Relaxed point defects in Cd2Zn3S2Se3 (P21)

Each is one defect in a periodic cell, named by the atoms that it adds and removes. Nearby atoms may have rearranged, and its site needn't be the most stable one. Unless it was free, the lattice is the bulk crystal's, which may come from another functional.

One S vacancy (Cd12S11Se18Zn18, charge +2), loosely relaxed in r2SCAN:
59
Lattice="-7.0122 -6.652 0.017 -3.4821 6.652 -10.1446 3.53 -6.652 -10.1617" pbc="T T T"
Zn -3.504 -3.176 -19.273
Se -3.024 -4.231 -17.222
Zn -2.843 0.002 -17.246
Cd -0.538 -3.286 -17.112
S -0.629 -0.694 -17.083
Se -4.103 -7.542 -15.351
Se -4.131 -0.836 -15.368
Zn -6.389 -6.699 -15.203
Zn -4.045 -3.254 -15.2
Se -6.29 -4.24 -15.056
Se 0.723 -4.217 -15.032
S -2.799 2.646 -13.368
S -2.862 -3.96 -13.331
Cd -2.895 -6.493 -13.249
Zn -0.642 -3.324 -13.195
Se -7.436 -0.894 -13.182
Se -0.421 -0.881 -13.178
Cd -2.883 0.095 -13.233
Zn -7.579 -3.352 -13.139
Cd -4.392 -9.699 -11.735
Cd -4.08 3.389 -11.324
S -4.121 -7.311 -11.154
Zn -6.351 -6.626 -11.153
Zn 0.664 -6.639 -11.194
Cd -4.065 -3.191 -11.206
Zn -6.319 -0.028 -11.191
Se -6.569 2.435 -11.174
Se -6.515 -4.187 -11.119
Se 0.422 -4.198 -11.128
S -4.104 -0.645 -11.139
Se -0.414 -7.494 -9.159
Se -0.438 -0.838 -9.165
Cd -2.906 -6.561 -9.058
S -2.83 -4.03 -9.145
Zn -7.61 -3.338 -9.122
Zn -0.654 -3.256 -9.129
Se -7.366 -0.868 -9.142
Cd -2.888 0.179 -9.063
S -2.87 2.76 -9.138
Cd -9.918 -0.592 -9.035
Zn -6.404 -6.638 -7.105
Se -6.506 -4.195 -7.122
Se 0.442 -4.207 -7.138
Cd -4.05 -3.2 -7.079
Zn -6.343 -0.047 -7.069
S -4.144 -7.283 -6.962
S -4.109 -0.648 -6.98
Cd -4.361 -9.711 -6.559
Se -0.631 -0.884 -5.223
Zn -2.934 -6.612 -5.061
Zn -7.53 -3.346 -5.096
Zn -0.593 -3.335 -5.06
Zn -2.919 -0.011 -5.083
Se -2.874 -4.178 -4.919
S -6.33 -4.022 -3.193
Cd -6.399 -6.574 -3.104
Zn -4.136 -3.251 -3.047
Se -3.978 -0.835 -3.029
S -0.663 -0.676 -1.049

One S vacancy (Cd12S11Se18Zn18, charge -2), relaxed in r2SCAN:
59
Lattice="-7.0122 -6.652 0.017 -3.4821 6.652 -10.1446 3.53 -6.652 -10.1617" pbc="T T T"
Cd -6.556 -5.935 -19.476
Zn -4.492 -3.181 -18.846
Cd -0.483 -3.106 -17.265
S -0.521 -0.566 -17.275
Zn -2.77 0.101 -17.296
Se -2.892 -4.195 -17.193
Se -4.079 -0.895 -15.408
Se -4.13 -7.525 -15.349
Zn -6.438 -6.619 -15.284
Zn -4.028 -3.402 -15.165
Se -6.353 -4.183 -15.08
Se 0.674 -4.201 -15.12
Cd -2.923 0.096 -13.252
S -2.86 2.65 -13.296
S -2.854 -4.051 -13.25
Zn -7.614 -3.355 -13.158
Zn -0.613 -3.345 -13.197
Se -7.445 -0.88 -13.177
Se -0.443 -0.873 -13.218
Cd -2.962 -6.642 -13.135
Zn -6.28 -6.747 -11.156
Zn 0.667 -6.625 -11.224
Se 0.46 -4.174 -11.182
Cd -4.086 -3.178 -11.187
S -4.21 -0.624 -11.151
Cd -4.272 3.34 -11.221
S -4.113 -7.59 -11.071
Se -6.517 -4.233 -11.108
Zn -6.464 0.059 -11.098
Se -6.778 2.503 -10.94
Cd -3.84 -10.383 -10.837
Se -0.393 -7.434 -9.168
Se -0.445 -0.885 -9.166
S -2.859 2.633 -9.181
Cd -2.892 -6.53 -9.08
S -2.814 -3.969 -9.111
Zn -0.545 -3.382 -9.09
Zn -7.675 -3.253 -9.139
Se -7.639 -0.783 -9.121
Cd -2.901 0.097 -9.073
Cd -3.315 -9.849 -7.507
Se 0.776 -4.091 -7.154
Zn -6.359 -6.64 -7.127
Se -6.548 -4.164 -7.126
Zn -6.412 -0.003 -7.128
S -4.145 -7.302 -6.988
Cd -4.062 -3.266 -7.005
S -4.171 -0.701 -7.002
Se -0.66 -0.867 -5.265
Zn -0.432 -3.339 -5.152
Zn -2.919 -6.681 -5.114
Zn -2.974 -0.008 -5.108
Zn -7.558 -3.339 -5.026
Se -2.763 -4.212 -4.897
S -6.353 -4.015 -3.167
Cd -6.454 -6.57 -3.085
Se -3.997 -0.889 -3.059
Zn -4.121 -3.369 -2.984
S -0.705 -0.807 -1.095

One S vacancy (Cd12S11Se18Zn18, charge -1, atomic moments summing to 0.5 μB), relaxed in r2SCAN:
59
Lattice="-7.0122 -6.652 0.017 -3.4821 6.652 -10.1446 3.53 -6.652 -10.1617" pbc="T T T"
Cd -6.502 -5.962 -19.366
Zn -4.405 -3.284 -19.017
Cd -0.516 -3.122 -17.261
S -0.538 -0.571 -17.259
Zn -2.804 0.055 -17.282
Se -2.957 -4.189 -17.214
Se -4.125 -7.533 -15.35
Se -4.082 -0.885 -15.381
Zn -6.424 -6.62 -15.271
Zn -4.04 -3.375 -15.155
Se -6.364 -4.17 -15.144
Se 0.667 -4.189 -15.116
S -2.839 -4.048 -13.265
S -2.864 2.675 -13.286
Cd -2.939 -6.635 -13.154
Zn -7.615 -3.339 -13.186
Zn -0.595 -3.335 -13.182
Se -7.446 -0.871 -13.184
Se -0.44 -0.864 -13.213
Cd -2.913 0.119 -13.232
Zn -6.295 -6.723 -11.157
Zn 0.638 -6.655 -11.192
Se 0.482 -4.196 -11.153
Cd -4.086 -3.182 -11.206
Cd -4.204 3.42 -11.191
S -4.115 -7.551 -11.081
Se -6.524 -4.218 -11.129
S -4.193 -0.63 -11.148
Zn -6.434 0.043 -11.115
Se -6.717 2.501 -10.985
Cd -3.873 -10.241 -10.838
Se -0.441 -0.882 -9.167
S -2.853 2.641 -9.161
Se -0.456 -7.5 -9.148
Cd -2.916 -6.489 -9.08
S -2.82 -3.954 -9.116
Zn -0.559 -3.363 -9.087
Zn -7.665 -3.264 -9.131
Se -7.627 -0.774 -9.129
Cd -2.899 0.099 -9.068
Cd -3.48 -9.982 -7.579
Se 0.736 -4.129 -7.153
Zn -6.329 -6.676 -7.133
Se -6.535 -4.189 -7.109
Zn -6.41 -0.004 -7.122
S -4.113 -7.409 -7.022
Cd -4.068 -3.237 -7.011
S -4.166 -0.677 -6.988
Se -0.643 -0.868 -5.257
Zn -2.927 -6.706 -5.135
Zn -0.451 -3.336 -5.135
Zn -2.954 0.007 -5.101
Zn -7.557 -3.349 -5.005
Se -2.778 -4.231 -4.92
Cd -6.449 -6.568 -3.082
S -6.362 -4.007 -3.106
Se -3.972 -0.896 -3.053
Zn -4.12 -3.372 -3.011
S -0.676 -0.692 -1.011

One Se vacancy (Cd12S12Se17Zn18, charge +2), relaxed in r2SCAN:
59
Lattice="-7.0122 -6.652 0.017 -3.4821 6.652 -10.1446 3.53 -6.652 -10.1617" pbc="T T T"
Zn -4.114 -3.255 -19.289
Cd -6.347 -6.578 -19.238
Se -3.025 -4.224 -17.296
Cd -0.527 -3.298 -17.302
Zn -2.85 -0.016 -17.27
S -0.618 -0.699 -17.175
Se -4.073 -7.513 -15.354
Se -4.119 -0.87 -15.357
Zn -6.429 -7.307 -15.249
Zn -3.455 -3.149 -15.238
Se 0.672 -4.164 -15.095
S -2.816 -4.018 -13.269
S -2.868 2.66 -13.328
Cd -2.871 -6.584 -13.188
Se -0.467 -0.872 -13.152
Se -7.459 -0.841 -13.154
Cd -2.923 0.125 -13.215
Zn -0.567 -3.357 -13.13
Zn -7.899 -3.124 -12.711
Cd -4.049 -9.879 -11.267
Zn 0.677 -6.651 -11.177
Cd -4.084 -3.143 -11.213
Cd -4.142 3.437 -11.212
S -4.12 -7.331 -11.127
Zn -6.321 -6.677 -11.133
Se -6.5 -4.212 -11.145
Se 0.51 -4.197 -11.12
S -4.136 -0.626 -11.143
Zn -6.345 0.042 -11.133
Se -6.574 2.475 -11.121
S -2.816 -10.682 -9.155
Se -0.434 -7.49 -9.154
Se -0.41 -0.88 -9.153
S -2.807 2.642 -9.194
Cd -2.876 -6.478 -9.078
S -2.862 -3.957 -9.148
Zn -7.608 -3.331 -9.101
Zn -0.65 -3.325 -9.148
Se -7.428 -0.883 -9.148
Cd -2.873 0.098 -9.052
Cd -4.372 -9.672 -7.543
Zn -6.402 -6.613 -7.1
Se -6.512 -4.177 -7.098
Se 0.429 -4.22 -7.09
Zn -6.344 -0.041 -7.135
S -4.146 -7.273 -6.985
Cd -4.053 -3.211 -7.031
S -4.121 -0.66 -6.964
Se -0.64 -0.848 -5.222
Zn -2.961 -6.68 -5.084
Zn -7.545 -3.342 -5.054
Zn -0.585 -3.272 -5.06
Zn -2.937 0.015 -5.075
Se -2.836 -4.236 -4.922
S -6.345 -3.985 -3.177
Cd -6.462 -6.517 -3.075
Zn -4.116 -3.322 -3.04
Se -3.945 -0.872 -3.03
S -0.642 -0.675 -1.01

One Se vacancy (Cd12S12Se17Zn18, charge -2), relaxed in r2SCAN:
59
Lattice="-7.0122 -6.652 0.017 -3.4821 6.652 -10.1446 3.53 -6.652 -10.1617" pbc="T T T"
Cd -6.415 -6.635 -19.2
Zn -3.778 -4.324 -18.856
Zn -2.829 0.065 -17.307
S -0.629 -0.689 -17.127
Cd -1.464 -3.306 -16.818
Se -4.056 -7.399 -15.519
Se -4.142 -0.766 -15.374
Zn -6.379 -6.622 -15.295
Zn -3.596 -3.25 -15.327
Se -6.065 -4.158 -15.122
Se 0.678 -4.128 -15.14
Cd -2.924 -6.548 -13.287
Zn -7.507 -3.345 -13.28
Se -7.475 -0.87 -13.261
S -2.77 2.677 -13.327
S -2.794 -3.99 -13.193
Zn -0.538 -3.361 -13.163
Se -0.399 -0.869 -13.227
Cd -2.877 0.106 -13.248
Zn -6.328 -6.659 -11.185
S -4.123 -0.685 -11.163
Zn -6.362 -0.024 -11.235
Cd -4.038 3.39 -11.172
Cd -3.966 -9.901 -11.147
S -4.102 -7.331 -11.144
Zn 0.627 -6.688 -11.073
Se -6.581 -4.209 -11.147
Se 0.542 -4.189 -11.099
Cd -4.098 -3.246 -11.149
Se -6.515 2.426 -11.144
Se -7.496 -1.013 -9.285
Se -0.479 -0.827 -9.182
S -2.676 -10.726 -9.1
Se -0.371 -7.673 -9.094
Cd -2.75 -6.572 -9.074
S -2.821 -3.995 -9.066
Zn -7.825 -3.412 -9.132
Zn -0.603 -3.289 -9.123
Cd -2.961 0.21 -9.054
S -3.053 2.721 -8.942
Zn -6.476 0.411 -7.407
Cd -3.939 -9.899 -7.057
Zn -6.368 -6.641 -7.128
Se -6.545 -4.183 -7.135
Se 0.551 -4.115 -7.111
Cd -4.135 -3.085 -7.063
S -4.134 -7.317 -7.024
S -4.258 -0.534 -6.978
Se -0.67 -0.846 -5.251
Zn -2.952 -6.594 -5.135
Zn -0.533 -3.315 -5.056
Zn -7.584 -3.228 -5.107
Zn -2.972 0.091 -5.097
Se -2.864 -4.13 -4.963
S -6.369 -3.945 -3.197
Cd -6.457 -6.509 -3.098
Zn -4.12 -3.3 -3.003
Se -3.963 -0.835 -3.02
S -0.665 -0.685 -1.053

One Se vacancy (Cd12S12Se17Zn18, charge -1, atomic moments summing to 0.5 μB), relaxed in r2SCAN:
59
Lattice="-7.0122 -6.652 0.017 -3.4821 6.652 -10.1446 3.53 -6.652 -10.1617" pbc="T T T"
Cd -6.454 -6.641 -19.157
Zn -3.748 -4.036 -18.894
Zn -2.822 0.032 -17.321
S -0.663 -0.797 -17.108
Cd -1.484 -3.465 -17.049
Se -4.063 -7.383 -15.522
Se -4.12 -0.817 -15.384
Zn -6.409 -6.673 -15.289
Se 0.607 -4.112 -15.209
Zn -3.774 -3.264 -15.237
Se -6.138 -4.19 -15.11
Cd -2.926 -6.566 -13.276
S -2.773 2.664 -13.335
S -2.787 -3.995 -13.244
Zn -0.519 -3.354 -13.181
Zn -7.529 -3.327 -13.24
Se -7.466 -0.859 -13.239
Se -0.388 -0.871 -13.201
Cd -2.862 0.096 -13.25
Zn -6.331 -6.631 -11.158
Cd -4.092 -3.239 -11.169
S -4.112 -0.68 -11.166
Zn -6.337 0 -11.235
Cd -4.019 3.407 -11.196
Cd -3.955 -9.903 -11.123
S -4.108 -7.329 -11.136
Zn 0.641 -6.709 -11.086
Se -6.587 -4.17 -11.114
Se 0.551 -4.208 -11.117
Se -6.497 2.443 -11.141
Se -7.473 -0.891 -9.227
Se -0.461 -0.838 -9.17
S -2.653 -10.74 -9.052
Se -0.37 -7.72 -9.101
Cd -2.753 -6.58 -9.073
S -2.81 -4.006 -9.092
Zn -7.792 -3.337 -9.073
Zn -0.591 -3.303 -9.138
Cd -2.92 0.216 -9.075
S -3.036 2.742 -8.953
Zn -6.413 0.391 -7.359
Cd -3.973 -9.878 -7.052
Zn -6.366 -6.642 -7.119
Se -6.535 -4.175 -7.121
Se 0.542 -4.154 -7.119
Cd -4.106 -3.109 -7.069
S -4.125 -7.311 -7.014
S -4.224 -0.541 -6.998
Se -0.669 -0.846 -5.244
Zn -2.941 -6.614 -5.123
Zn -0.529 -3.317 -5.064
Zn -7.617 -3.232 -5.12
Zn -2.968 0.094 -5.095
Se -2.853 -4.15 -4.953
S -6.394 -3.931 -3.197
Cd -6.452 -6.496 -3.099
Zn -4.136 -3.302 -3.014
Se -3.962 -0.842 -3.025
S -0.645 -0.676 -1.04

One Zn vacancy (Cd12S12Se18Zn17, charge -2), relaxed in r2SCAN:
59
Lattice="-7.0122 -6.652 0.017 -3.4821 6.652 -10.1446 3.53 -6.652 -10.1617" pbc="T T T"
Cd -6.253 -6.588 -19.202
Zn -4.064 -3.326 -19.177
Se -3.003 -4.296 -17.266
Zn -2.821 -0.002 -17.262
Cd -0.644 -3.237 -17.219
S -0.6 -0.658 -17.145
Se -4.085 -7.495 -15.5
Se -4.117 -0.856 -15.361
Zn -3.987 -3.344 -15.309
Zn -6.337 -6.733 -15.221
Se -6.316 -4.224 -15.064
Se 0.685 -4.211 -15.102
Cd -2.96 -6.581 -13.371
S -2.848 -3.993 -13.333
S -2.83 2.668 -13.301
Zn -7.592 -3.324 -13.181
Zn -0.608 -3.347 -13.219
Se -7.432 -0.864 -13.173
Se -0.457 -0.88 -13.184
Cd -2.914 0.108 -13.211
Cd -4.06 -9.861 -11.228
S -4.12 -7.306 -11.178
Zn -6.348 -6.652 -11.162
Zn 0.657 -6.651 -11.185
Se 0.482 -4.183 -11.159
Cd -4.079 -3.2 -11.239
Cd -4.094 3.423 -11.186
Se -6.538 -4.192 -11.13
S -4.134 -0.652 -11.131
Zn -6.403 -0.036 -11.072
Se -6.557 2.464 -11.119
Se -0.434 -7.501 -9.156
Se -0.427 -0.864 -9.157
S -2.832 -10.652 -9.149
Cd -2.897 -6.528 -9.081
S -2.845 -3.984 -9.133
Zn -0.621 -3.315 -9.139
Zn -7.651 -3.236 -9.121
Se -7.364 -0.857 -9.05
S -2.839 2.651 -9.123
Cd -2.94 0.091 -8.963
Cd -4.041 -9.9 -7.052
Zn -6.357 -6.62 -7.106
Se -6.532 -4.188 -7.09
Se 0.489 -4.183 -7.114
Cd -4.1 -3.104 -7.053
S -4.12 -7.329 -6.982
S -4.17 -0.63 -6.939
Se -0.594 -0.869 -5.204
Zn -2.932 -6.641 -5.084
Zn -0.547 -3.324 -5.055
Zn -2.932 -0.032 -5.142
Zn -7.599 -3.221 -5.035
Se -2.85 -4.19 -4.942
S -6.36 -3.991 -3.165
Cd -6.417 -6.542 -3.046
Zn -4.12 -3.312 -3.017
Se -3.975 -0.857 -3.033
S -0.652 -0.665 -0.985

One Zn vacancy (Cd12S12Se18Zn17, charge -1, atomic moments summing to 0.7 μB), relaxed in r2SCAN:
59
Lattice="-7.0122 -6.652 0.017 -3.4821 6.652 -10.1446 3.53 -6.652 -10.1617" pbc="T T T"
Cd -6.263 -6.585 -19.215
Zn -4.078 -3.324 -19.165
Zn -2.834 0.005 -17.271
Se -3.028 -4.323 -17.25
Cd -0.662 -3.258 -17.216
S -0.615 -0.675 -17.166
Se -4.136 -7.52 -15.467
Se -4.115 -0.847 -15.356
Zn -6.408 -6.66 -15.277
Zn -3.987 -3.315 -15.306
Se -6.318 -4.198 -15.069
Se 0.693 -4.199 -15.107
Cd -2.906 -6.551 -13.356
S -2.839 -3.98 -13.341
S -2.832 2.663 -13.3
Zn -7.603 -3.32 -13.173
Zn -0.597 -3.342 -13.214
Se -0.422 -0.872 -13.21
Cd -2.906 0.107 -13.21
Se -7.433 -0.864 -13.143
Cd -4.066 -9.859 -11.227
S -4.118 -7.3 -11.206
Zn -6.344 -6.641 -11.166
Zn 0.668 -6.648 -11.175
Se 0.478 -4.183 -11.157
Cd -4.074 -3.21 -11.235
Cd -4.094 3.422 -11.186
Se -6.542 -4.184 -11.127
S -4.125 -0.661 -11.12
Zn -6.379 -0.016 -11.063
Se -6.562 2.462 -11.107
S -2.835 -10.655 -9.152
Se -0.436 -7.508 -9.158
Se -0.435 -0.861 -9.167
Cd -2.896 -6.53 -9.087
S -2.844 -3.986 -9.132
Zn -0.621 -3.315 -9.136
Zn -7.662 -3.247 -9.119
S -2.85 2.645 -9.116
Se -7.363 -0.865 -9.006
Cd -2.948 0.088 -8.952
Cd -4.052 -9.89 -7.063
Zn -6.355 -6.649 -7.11
Se -6.511 -4.208 -7.117
Se 0.487 -4.185 -7.114
S -4.117 -7.326 -6.979
Cd -4.078 -3.114 -7.047
S -4.187 -0.636 -6.915
Se -0.589 -0.872 -5.201
Zn -2.936 -6.642 -5.073
Zn -7.563 -3.291 -5.088
Zn -0.546 -3.329 -5.054
Zn -2.911 -0.032 -5.144
Se -2.848 -4.196 -4.931
S -6.363 -3.971 -3.178
Cd -6.414 -6.533 -3.05
Zn -4.117 -3.314 -3.017
Se -3.955 -0.854 -3.034
S -0.644 -0.668 -0.992

One interstitial S atom (Cd12S13Se18Zn18, charge -2), loosely relaxed in r2SCAN:
61
Lattice="-7.0122 -6.652 0.017 -3.4821 6.652 -10.1446 3.53 -6.652 -10.1617" pbc="T T T"
Zn -4.06 -3.335 -19.274
Cd -6.317 -6.651 -19.203
Se -2.96 -4.224 -17.253
Zn -2.829 -0.051 -17.287
Cd -0.453 -3.305 -17.239
S -0.596 -0.739 -17.134
Se -4.104 -0.885 -15.359
Se -4.183 -7.432 -15.281
Zn -6.505 -6.657 -15.172
Se -6.338 -4.205 -15.192
Zn -4.03 -3.352 -15.195
Se 0.522 -4.225 -14.966
Zn -7.821 -3.2 -13.519
S -2.992 2.653 -13.454
Cd -2.852 -6.512 -13.208
S -2.93 -3.971 -13.229
Se -7.52 -0.78 -13.241
Cd -2.884 0.087 -13.208
Zn -0.72 -3.276 -13.099
Se -0.43 -0.849 -13.098
Se -6.832 -4.036 -11.571
S -4.092 -7.371 -11.191
Se 0.562 -4.238 -11.199
S -4.182 -0.733 -11.169
Zn -6.391 -0.054 -11.153
Cd -4.007 3.349 -11.21
Cd -4.038 -9.871 -11.131
Zn 0.686 -6.695 -11.145
Cd -4.257 -3.346 -11.056
Se -6.509 2.43 -11.146
Zn -6.247 -6.393 -10.98
Se -0.474 -7.535 -9.158
S -2.511 -3.869 -9.158
Zn -0.364 -3.306 -9.15
Se -0.456 -0.9 -9.167
S -2.77 -10.752 -9.13
Cd -2.964 -6.379 -9.079
S -5.387 -4.988 -9.105
Zn -7.396 -3.593 -9.103
Se -7.406 -1 -9.132
Cd -2.934 -0.006 -9.067
S -2.746 2.559 -9.147
Zn -6.271 -6.375 -7.284
Cd -4.274 -3.362 -7.236
Cd -4.042 -9.86 -7.134
Se 0.562 -4.244 -7.094
Zn -6.403 -0.06 -7.094
S -4.102 -7.363 -6.96
S -4.179 -0.74 -6.959
Se -6.849 -4.031 -6.627
Se -0.628 -0.84 -5.339
Zn -0.679 -3.279 -5.183
Zn -2.921 -6.634 -5.116
Zn -2.924 -0.043 -5.101
Se -2.938 -4.184 -5.042
Zn -7.791 -3.202 -4.668
Cd -6.534 -6.552 -3.141
Zn -4.117 -3.361 -3.055
S -6.359 -4.009 -3.023
Se -3.94 -0.904 -3.023
S -0.629 -0.739 -1.004

One interstitial S atom (Cd12S13Se18Zn18, charge -1, atomic moments summing to 0.7 μB), loosely relaxed in r2SCAN:
61
Lattice="-7.0122 -6.652 0.017 -3.4821 6.652 -10.1446 3.53 -6.652 -10.1617" pbc="T T T"
Zn -4.06 -3.344 -19.26
Cd -6.407 -6.572 -19.175
Zn -2.852 -0.039 -17.26
Se -2.971 -4.216 -17.232
Cd -0.501 -3.278 -17.215
S -0.629 -0.731 -17.124
Se -4.162 -0.881 -15.363
Se -4.173 -7.5 -15.291
Se -6.373 -4.175 -15.319
Zn -6.476 -6.633 -15.215
Zn -4.064 -3.349 -15.187
Se 0.614 -4.284 -15.042
Zn -7.773 -3.281 -13.435
S -2.933 2.627 -13.36
S -2.849 -3.994 -13.303
Cd -2.947 -6.518 -13.174
Zn -0.647 -3.387 -13.193
Se -0.475 -0.97 -13.218
Se -7.498 -0.867 -13.184
Cd -2.895 0.07 -13.243
Se -6.244 -4.476 -12.1
Zn -6.325 -6.688 -11.184
Zn 0.653 -6.676 -11.151
Se 0.531 -4.216 -11.171
Cd -4.057 3.389 -11.193
Cd -4.053 -9.89 -11.131
S -4.106 -7.379 -11.096
Cd -4.009 -3.182 -11.121
S -4.141 -0.643 -11.14
Zn -6.38 -0.058 -11.126
Se -6.519 2.421 -11.131
S -5.688 -4.273 -9.46
Se -0.391 -0.838 -9.156
S -2.783 -10.698 -9.128
Se -0.453 -7.544 -9.143
Cd -2.904 -6.422 -9.068
S -2.536 -3.939 -9.111
Zn -0.389 -3.294 -9.095
Se -7.486 -0.885 -9.092
S -2.762 2.619 -9.134
Cd -2.882 0.06 -9.03
Zn -7.598 -3.331 -8.768
Cd -4.255 -3.33 -7.274
Cd -4.08 -9.756 -7.191
Zn -6.412 -6.572 -7.081
Se 0.565 -4.228 -7.063
Zn -6.39 -0.032 -7.064
S -4.168 -7.243 -6.997
S -4.17 -0.738 -6.976
Se -6.71 -4.202 -6.598
Se -0.665 -0.932 -5.223
Zn -2.976 -6.632 -5.084
Zn -0.652 -3.377 -5.104
Zn -2.965 -0.097 -5.078
Se -2.946 -4.188 -5.016
Zn -7.711 -3.27 -4.686
Cd -6.495 -6.572 -3.077
S -6.339 -4.033 -2.995
Zn -4.109 -3.344 -3.032
Se -4.001 -0.891 -3.001
S -0.663 -0.716 -0.981

One interstitial Se atom (Cd12S12Se19Zn18, charge -2), loosely relaxed in r2SCAN:
61
Lattice="-7.0122 -6.652 0.017 -3.4821 6.652 -10.1446 3.53 -6.652 -10.1617" pbc="T T T"
Zn -4.13 -3.418 -19.207
Cd -6.845 -6.451 -19.124
Se -2.945 -4.257 -17.248
Cd -0.524 -3.03 -17.244
S -1.149 -0.582 -17.02
Zn -6.085 -6.824 -15.558
Se -4.333 -0.916 -15.327
Zn -4.035 -3.391 -15.216
Se -6.302 -4.325 -15.145
Se 0.694 -4.122 -15.086
Se -3.693 -7.513 -14.914
Cd -2.609 0.176 -13.635
Se -0.243 -0.9 -13.409
S -2.827 2.723 -13.424
S -2.901 -3.853 -13.202
Zn -7.56 -3.405 -13.23
Zn -0.646 -3.288 -13.206
Se -7.46 -0.923 -13.104
Cd -2.751 -6.349 -12.855
S -3.738 -0.433 -11.502
Zn -6.409 -6.696 -11.274
Zn -6.046 -0.008 -11.314
Cd -4.059 3.334 -11.256
Cd -4.121 -9.838 -11.219
Se -6.638 -4.307 -11.184
Zn 0.634 -6.639 -11.129
Se 0.436 -4.182 -11.143
Cd -4.299 -2.952 -11.077
Se -6.548 2.403 -11.107
S -4.197 -7.326 -11.028
Se -6.06 -1.419 -9.394
Se -0.62 -7.577 -9.232
Se -0.455 -0.859 -9.185
S -2.914 -10.614 -9.129
S -2.906 -3.978 -9.142
Zn -0.701 -3.284 -9.148
Cd -2.948 0.108 -9.122
S -2.857 2.66 -9.144
Cd -3.026 -6.499 -8.966
Zn -7.683 -3.178 -9.033
Se -8.641 -0.983 -7.552
Zn 0.197 -6.653 -7.144
Zn -6.429 -6.643 -7.103
Se 0.353 -4.171 -7.137
Cd -4.161 -3.106 -7.09
Zn -6.381 -0.125 -7.106
Cd -4.15 -9.934 -7.012
Se -6.568 -4.216 -7.015
S -4.22 -7.364 -6.908
S -4.004 -0.579 -6.883
Se -0.62 -0.844 -5.167
Zn -0.647 -3.29 -5.093
Zn -3.08 -6.631 -5.008
Zn -2.884 0.09 -5.01
Se -2.935 -4.175 -4.931
Zn -7.512 -3.264 -4.928
S -6.344 -4.059 -3.053
Cd -6.42 -6.587 -2.99
Zn -4.136 -3.307 -2.973
Se -3.903 -0.857 -2.973
S -0.719 -0.737 -0.995

One interstitial Se atom (Cd12S12Se19Zn18, charge -1, atomic moments summing to 0.7 μB), loosely relaxed in r2SCAN:
61
Lattice="-7.0122 -6.652 0.017 -3.4821 6.652 -10.1446 3.53 -6.652 -10.1617" pbc="T T T"
Cd -6.709 -6.415 -19.22
Zn -4.091 -3.371 -19.229
Cd -0.428 -3.113 -17.292
Se -2.943 -4.19 -17.24
Zn -3.02 0.046 -17.243
S -0.831 -0.581 -17.006
Se -4.237 -0.881 -15.379
Zn -6.363 -6.646 -15.269
Se -4.038 -7.446 -15.234
Zn -4.009 -3.334 -15.217
Se -6.318 -4.185 -15.069
Se 0.682 -4.133 -15.071
Cd -2.681 0.191 -13.556
S -2.83 2.715 -13.36
S -2.86 -3.954 -13.282
Zn -7.608 -3.311 -13.173
Zn -0.63 -3.305 -13.184
Se -0.32 -0.877 -13.214
Se -0.479 -7.489 -13.096
Cd -2.928 -6.487 -13.101
Se -7.458 -0.856 -13.094
S -3.844 -0.629 -11.538
Zn -6.067 0.085 -11.314
Cd -4.13 -9.806 -11.218
Cd -4.169 -3.118 -11.2
Cd -4.088 3.404 -11.226
S -4.201 -7.278 -11.053
Zn -6.431 -6.631 -11.106
Zn 0.598 -6.623 -11.121
Se -6.61 -4.187 -11.112
Se 0.44 -4.166 -11.126
Se -6.572 2.471 -11.142
Se -5.959 -1.042 -9.227
S -3.056 2.338 -9.191
S -2.874 -10.587 -9.135
Se -0.501 -7.535 -9.142
S -2.901 -3.963 -9.127
Zn -7.861 -3.557 -9.103
Zn -0.681 -3.283 -9.13
Se -0.533 -0.85 -9.117
Cd -3.18 -0.175 -9.059
Cd -2.941 -6.502 -8.995
Se -8.507 -1.418 -8.223
Zn -6.425 -6.684 -7.065
Se -6.574 -4.257 -7.068
Se 0.42 -4.151 -7.115
Cd -4.111 -9.876 -7.025
Cd -4.162 -3.168 -7.043
Zn -6.266 0.01 -7.032
S -4.182 -7.329 -6.929
S -4.001 -0.673 -6.654
Zn -0.609 -3.297 -5.059
Se -0.582 -0.856 -5.109
Zn -3.017 -6.639 -5.024
Zn -7.571 -3.259 -5.047
Se -2.894 -4.19 -4.91
Zn -2.827 0.068 -4.877
S -6.391 -3.942 -3.129
Cd -6.401 -6.478 -2.993
Zn -4.154 -3.285 -3.01
S -0.742 -0.687 -1.042

One interstitial Cd atom (Cd13S12Se18Zn18, charge +2), relaxed in r2SCAN:
61
Lattice="-7.0122 -6.652 0.017 -3.4821 6.652 -10.1446 3.53 -6.652 -10.1617" pbc="T T T"
Zn -4.106 -3.335 -19.278
Cd -6.346 -6.522 -19.241
Se -3.01 -4.175 -17.266
Zn -2.68 -0.066 -17.262
Cd -0.532 -3.254 -17.213
S -0.521 -0.689 -17.147
Se -4.136 -7.519 -15.394
Se -4.158 -0.849 -15.374
Zn -6.408 -6.647 -15.207
Zn -4.044 -3.371 -15.218
Se 0.673 -4.202 -15.077
Se -6.342 -4.19 -15.034
Cd -2.88 -6.514 -13.335
S -2.851 -3.969 -13.313
S -2.847 2.664 -13.288
Zn -0.619 -3.308 -13.214
Se -0.495 -0.865 -13.227
Cd -2.932 0.125 -13.207
Zn -7.628 -3.353 -13.126
Se -7.533 -0.9 -13.048
S -4.242 -7.39 -11.361
Cd -4.127 -9.941 -11.284
Cd -4.126 -3.222 -11.251
Zn -6.433 -6.649 -11.201
Zn 0.622 -6.641 -11.176
Se 0.425 -4.198 -11.172
Cd -4.086 3.476 -11.201
Se -6.545 -4.204 -11.103
S -4.13 -0.694 -11.133
Zn -6.33 0.013 -11.102
Se -6.529 2.469 -11.127
Cd -3.049 -6.723 -9.368
S -2.851 -10.618 -9.183
Zn -0.595 -3.26 -9.194
Se -0.432 -0.85 -9.163
Se -0.474 -7.491 -9.125
S -2.834 -4.062 -9.064
Zn -7.657 -3.303 -9.111
Se -7.439 -0.864 -9.131
Cd -2.896 0.14 -9.069
S -2.848 2.669 -9.145
Zn -6.38 -6.626 -7.122
Cd -1.801 -5.482 -7.065
Se -6.563 -4.192 -7.099
Se 0.565 -4.157 -7.118
Zn -6.395 0.019 -7.109
Cd -3.881 -9.826 -7.049
S -4.101 -7.268 -6.987
Cd -4.203 -3.103 -7.031
S -4.146 -0.605 -6.974
Se -0.637 -0.842 -5.243
Zn -7.598 -3.308 -5.058
Zn -2.944 0.013 -5.077
Zn -0.495 -3.245 -5.002
Zn -3.068 -6.739 -4.88
Se -2.849 -4.183 -4.912
S -6.378 -4.007 -3.195
Cd -6.502 -6.539 -3.057
Se -3.975 -0.876 -3.032
Zn -4.212 -3.291 -2.917
S -0.698 -0.64 -0.983
